Relaxed structures: AgZnGaS3

Films of AgZnGaS3 with (010) faces were cut to different thicknesses. Each has the bulk's composition, and bare surfaces. Indices refer to the conventional cell of the ordered crystal (Cm). The in-plane lattice was held at the bulk's, and all atoms relaxed.

The (010) surface of AgZnGaS3 (Cm), 3.8 Å film, relaxed in HSE06:
12
Lattice="11.6898 0.0057 0 -0.0114 5.6888 0 0 0 14.894" pbc="T T F"
S 11.67 3.813 6.246
S 7.946 4.087 6.358
S 3.786 4.164 6.473
Ga 9.772 3.053 7.077
Zn 1.911 3.039 7.172
Ag 5.876 2.961 7.191
Ag 0.037 0.114 7.703
Zn 7.762 0.197 7.722
Ga 3.933 0.205 7.817
S 9.636 1.323 8.421
S 2.107 1.239 8.536
S 5.831 0.966 8.648

The (010) surface of AgZnGaS3 (Cm), 3.8 Å film, relaxed in PBEsol:
12
Lattice="11.5461 0 0 -0.014 5.5914 0 0 0 14.894" pbc="T T F"
S -0.008 3.756 6.168
S 7.795 4.015 6.388
S 3.779 4.069 6.478
Ga 9.659 3.015 7.074
Ag 5.799 2.87 7.243
Zn 1.878 3.008 7.15
Ag 0.033 0.074 7.651
Zn 7.658 0.212 7.744
Ga 3.893 0.22 7.82
S 9.559 1.274 8.416
S 2.029 1.22 8.506
S 5.772 0.961 8.726

The (010) surface of AgZnGaS3 (Cm), 3.8 Å film, relaxed in r2SCAN:
12
Lattice="11.6392 0 0 -0.0142 5.6643 0 0 0 14.894" pbc="T T F"
S 11.624 3.779 6.206
S 7.894 4.076 6.373
S 3.778 4.14 6.491
Ga 9.729 3.044 7.068
Ag 5.854 2.928 7.235
Zn 1.895 3.037 7.165
Ag 0.042 0.096 7.659
Zn 7.722 0.205 7.729
Ga 3.916 0.212 7.826
S 9.605 1.308 8.403
S 2.081 1.244 8.521
S 5.812 0.947 8.688

The (010) surface of AgZnGaS3 (Cm), 5.7 Å film, relaxed in HSE06:
18
Lattice="11.6898 0.0057 0 -0.0114 5.6888 0 0 0 16.788" pbc="T T F"
S 0.014 3.948 6.156
S 3.737 4.339 6.44
S 7.999 4.268 6.361
Ag 5.837 3.023 6.842
Ga 9.803 3.129 6.844
Zn 1.977 2.999 6.87
S 5.823 1.039 8.394
S 2.014 1.266 8.394
S 9.699 1.452 8.394
Ag 0 5.312 8.394
Zn 7.654 5.356 8.394
Ga 3.894 5.492 8.394
Zn 1.977 2.999 9.918
Ag 5.837 3.023 9.946
Ga 9.803 3.129 9.944
S 3.737 4.339 10.348
S 7.999 4.268 10.427
S 0.014 3.948 10.632

The (010) surface of AgZnGaS3 (Cm), 5.7 Å film, relaxed in PBEsol:
18
Lattice="11.5461 0 0 -0.014 5.5914 0 0 0 16.788" pbc="T T F"
S 0.03 3.908 6.157
S 3.698 4.243 6.435
S 7.883 4.208 6.367
Zn 1.941 2.949 6.926
Ag 5.785 3.034 6.92
Ga 9.684 3.071 6.884
S 5.761 1.056 8.394
S 1.93 1.197 8.394
S 9.59 1.346 8.394
Ag 11.514 5.117 8.394
Zn 7.567 5.272 8.394
Ga 3.849 5.389 8.394
Zn 1.941 2.949 9.862
Ag 5.785 3.034 9.868
Ga 9.684 3.071 9.904
S 3.698 4.243 10.353
S 7.883 4.208 10.421
S 0.03 3.908 10.631

The (010) surface of AgZnGaS3 (Cm), 5.7 Å film, relaxed in r2SCAN:
18
Lattice="11.6392 0 0 -0.0142 5.6643 0 0 0 16.788" pbc="T T F"
S 0.02 3.924 6.146
S 3.711 4.317 6.442
S 7.967 4.257 6.367
Zn 1.961 2.993 6.899
Ag 5.817 3.044 6.901
Ga 9.761 3.109 6.857
S 5.805 1.029 8.394
S 1.984 1.252 8.394
S 9.657 1.418 8.394
Ag -0.01 5.229 8.394
Zn 7.626 5.328 8.394
Ga 3.871 5.47 8.394
Zn 1.961 2.993 9.889
Ag 5.817 3.044 9.887
Ga 9.761 3.109 9.931
S 3.711 4.317 10.346
S 7.967 4.257 10.421
S 0.02 3.924 10.642

The (010) surface of AgZnGaS3 (Cm), 7.6 Å film, relaxed in HSE06:
24
Lattice="11.6898 0.0057 0 -0.0114 5.6888 0 0 0 18.682" pbc="T T F"
S -0.007 3.883 6.122
S 8.023 4.261 6.322
S 3.739 4.324 6.427
Ag 5.876 3.088 6.875
Zn 1.935 3.069 6.98
Ga 9.802 3.143 6.963
Zn 7.738 5.502 8.244
Ag 11.672 5.487 8.158
Ga 3.907 5.606 8.244
S 5.833 1.105 8.397
S 9.648 1.44 8.446
S 2.068 1.318 8.451
S 7.907 4.166 10.231
S 3.797 4.281 10.236
S 11.672 3.952 10.285
Zn 1.899 2.654 10.438
Ga 9.758 2.765 10.438
Ag 5.833 2.64 10.524
Zn 7.786 0.227 11.702
Ga 3.963 0.296 11.719
Ag 0.037 0.24 11.807
S 9.589 1.482 12.255
S 2.184 1.413 12.36
S 5.843 1.042 12.56

The (010) surface of AgZnGaS3 (Cm), 7.6 Å film, relaxed in PBEsol:
24
Lattice="11.5461 0 0 -0.014 5.5914 0 0 0 18.682" pbc="T T F"
S 0.016 3.854 6.118
S 3.716 4.219 6.419
S 7.901 4.205 6.35
Zn 1.908 3.024 7.018
Ag 5.821 3.087 6.984
Ga 9.696 3.119 7.019
Ag 11.493 5.328 8.171
Ga 3.853 5.491 8.246
Zn 7.639 5.398 8.28
S 5.768 1.11 8.41
S 1.99 1.266 8.448
S 9.547 1.368 8.458
S 7.756 4.061 10.234
S 3.767 4.164 10.224
S 11.534 3.905 10.272
Zn 1.873 2.602 10.402
Ga 9.633 2.696 10.436
Ag 5.727 2.533 10.511
Zn 7.688 0.228 11.664
Ag 0.055 0.291 11.698
Ga 3.93 0.324 11.663
S 2.135 1.409 12.332
S 9.496 1.424 12.263
S 5.796 1.058 12.564

The (010) surface of AgZnGaS3 (Cm), 7.6 Å film, relaxed in r2SCAN:
24
Lattice="11.6392 0 0 -0.0142 5.6643 0 0 0 18.682" pbc="T T F"
S 0.003 3.863 6.117
S 7.985 4.251 6.333
S 3.721 4.295 6.435
Zn 1.921 3.063 7.006
Ag 5.859 3.105 6.962
Ga 9.763 3.135 6.974
Ag 11.606 5.436 8.165
Zn 7.707 5.47 8.256
Ga 3.882 5.575 8.25
S 5.814 1.089 8.405
S 9.603 1.418 8.443
S 2.046 1.31 8.454
S 7.858 4.142 10.228
S 3.777 4.25 10.239
S 11.626 3.921 10.277
Zn 1.894 2.637 10.426
Ga 9.709 2.743 10.432
Ag 5.794 2.604 10.517
Zn 7.748 0.231 11.676
Ag 0.046 0.273 11.72
Ga 3.95 0.303 11.708
S 9.547 1.463 12.247
S 2.172 1.419 12.349
S 5.83 1.03 12.564

The (010) surface of AgZnGaS3 (Cm), 9.5 Å film, relaxed in HSE06:
30
Lattice="11.6898 0.0057 0 -0.0114 5.6888 0 0 0 20.576" pbc="T T F"
S -0.001 3.886 6.061
S 8.024 4.3 6.351
S 3.738 4.366 6.456
Zn 1.952 3.077 6.922
Ag 5.866 3.118 6.86
Ga 9.811 3.17 6.916
Ag -0.005 5.438 8.125
S 5.832 1.105 8.327
Zn 7.73 5.518 8.3
Ga 3.895 5.612 8.317
S 2.037 1.32 8.387
S 9.671 1.45 8.406
Zn 1.947 2.691 10.288
Ag 5.829 2.773 10.288
Ga 9.772 2.811 10.288
S 11.679 4 10.288
S 7.978 4.242 10.288
S 3.745 4.317 10.288
S 5.832 1.105 12.249
S 2.037 1.32 12.189
S 9.671 1.45 12.17
Zn 7.73 5.518 12.276
Ga 3.895 5.612 12.259
Ag -0.005 5.438 12.451
Zn 1.952 3.077 13.654
Ag 5.866 3.118 13.716
Ga 9.811 3.17 13.66
S 3.738 4.366 14.12
S 8.024 4.3 14.225
S -0.001 3.886 14.515

The (010) surface of AgZnGaS3 (Cm), 9.5 Å film, relaxed in PBEsol:
30
Lattice="11.5461 0 0 -0.014 5.5914 0 0 0 20.576" pbc="T T F"
S 0.031 3.854 6.062
S 7.9 4.236 6.379
S 3.72 4.267 6.475
Zn 1.924 3.04 6.991
Ag 5.818 3.127 7.031
Ga 9.711 3.153 6.979
Ag 11.506 5.278 8.137
Zn 7.631 5.418 8.323
Ga 3.841 5.51 8.338
S 5.768 1.112 8.382
S 1.953 1.267 8.404
S 9.574 1.37 8.406
Zn 1.903 2.624 10.288
Ga 9.647 2.722 10.288
Ag 5.757 2.762 10.288
S -0.009 3.949 10.288
S 3.692 4.196 10.288
S 7.859 4.159 10.288
S 5.768 1.112 12.194
S 1.953 1.267 12.172
S 9.574 1.37 12.17
Ga 3.841 5.51 12.238
Zn 7.631 5.418 12.253
Ag 11.506 5.278 12.439
Ag 5.818 3.127 13.545
Zn 1.924 3.04 13.585
Ga 9.711 3.153 13.597
S 3.72 4.267 14.101
S 7.9 4.236 14.197
S 0.031 3.854 14.514

The (010) surface of AgZnGaS3 (Cm), 9.5 Å film, relaxed in r2SCAN:
30
Lattice="11.6392 0 0 -0.0142 5.6643 0 0 0 20.576" pbc="T T F"
S 0.014 3.857 6.053
S 7.987 4.288 6.37
S 3.722 4.337 6.472
Ga 9.777 3.168 6.938
Zn 1.939 3.07 6.96
Ag 5.853 3.143 6.983
Ag 11.616 5.381 8.118
Zn 7.696 5.488 8.313
Ga 3.869 5.586 8.327
S 5.81 1.092 8.356
S 2.011 1.308 8.397
S 9.63 1.427 8.406
Zn 1.929 2.671 10.288
Ag 5.801 2.791 10.288
Ga 9.729 2.782 10.288
S -0.007 3.979 10.288
S 7.947 4.225 10.288
S 3.707 4.284 10.288
S 5.81 1.092 12.22
S 2.011 1.308 12.179
S 9.63 1.427 12.17
Ga 3.869 5.586 12.249
Zn 7.696 5.488 12.263
Ag 11.616 5.381 12.458
Zn 1.939 3.07 13.616
Ag 5.853 3.143 13.593
Ga 9.777 3.168 13.638
S 3.722 4.337 14.104
S 7.987 4.288 14.206
S 0.014 3.857 14.523
